Trigonal KSr4 from first principles

KSr4 was built from BaSr4 (C2/m; itself a constructed crystal) by replacing Ba by K.

Method
Structure relaxed by r2SCAN in a DFT program. Relaxed separately: the hybrid HSE06.

Computing times, on virtual CPUs of a shared AMD EPYC server
Method | k-points | One run
r2SCAN | 7×7×7 | 60 s on 1 CPU
r2SCAN+SOC | 7×7×7 | 85 s on 2 CPUs
HSE06 | 6×6×6 | 66 s on 6 CPUs
One run is the wall time to compute the 5-atom cell from scratch, at fixed geometry with those k-points, plus any analysis of its bands, orbitals and charges, which differs between methods.

A machine-learned potential finds that this structure, once disturbed, distorts and gains at least 12 meV per atom. The plasma energy is the unscreened one, from the bands' slopes on the Fermi surface, which was sampled on a fine grid of its own, and not on the k-mesh. It is not the plasmon's energy, which is shifted by transitions between bands. Among metals that have been measured, Drude fits to optical data mostly come within 10% of such values for simple and noble metals. They are up to about 40% lower for transition metals and their compounds, and lower still for strongly correlated ones. The mean over directions is a root mean square. The product ρλ of resistivity and mean free path follows from the Fermi surface alone, which was sampled on a fine grid of its own, and not on the k-mesh. It assumes one mean free path λ for all electrons, and gives neither ρ nor λ by itself. The smaller it is, the less resistivity a thin film's or wire's surfaces add. As a guide to real films it is rough: among metals that have been measured, fits to resistivity against thickness match it for some, and are larger for most, at times tenfold. The mean over directions is a harmonic one. HSE06 tends to make a metal's bands too wide and its moments too large, so a GGA is often nearer to measurement.

Structure
The crystal is trigonal (R-3m). Its primitive cell in JSON:
{"lattice_angstrom": [[6.0104, -3.4703, -0.0619], [6.0104, 3.4703, -0.0619], [-3.9341, 0.0, 7.1141]], "species": ["Sr", "Sr", "Sr", "Sr", "K"], "fractional": [[0.1949, 0.1949, 0.5847], [0.8051, 0.8051, 0.4153], [0.4006, 0.4006, 0.2017], [0.5994, 0.5994, 0.7983], [0.0, 0.0, 0.0]]}

Stability
At 0 K, PBEsol in a DFT program finds no imaginary vibration at the zone centre, though the machine-learned potential PET-OMAD-S finds almost no stiffness against one strain. In r2SCAN it is unstable against its elements.

Properties
Property | Method and value
Formation energy (eV/atom) | r2SCAN gives 0.087, HSE06 gives 0.083
Volume per atom (Å³) | r2SCAN gives 59.02, HSE06 gives 59.91
Drude plasma energy (mean over directions), in eV | r2SCAN gives 2.92
Resistivity times mean free path, ρλ (mean over directions), in 10⁻¹⁶ Ω m² | r2SCAN gives 28.9

It has no band gap in r2SCAN. It has none in HSE06 either. The machine-learned potential PET-OMAD-S disagrees on the volume per atom, giving 54.36 Å³. PBEsol in a DFT program disagrees on the volume per atom, giving 54.57 Å³.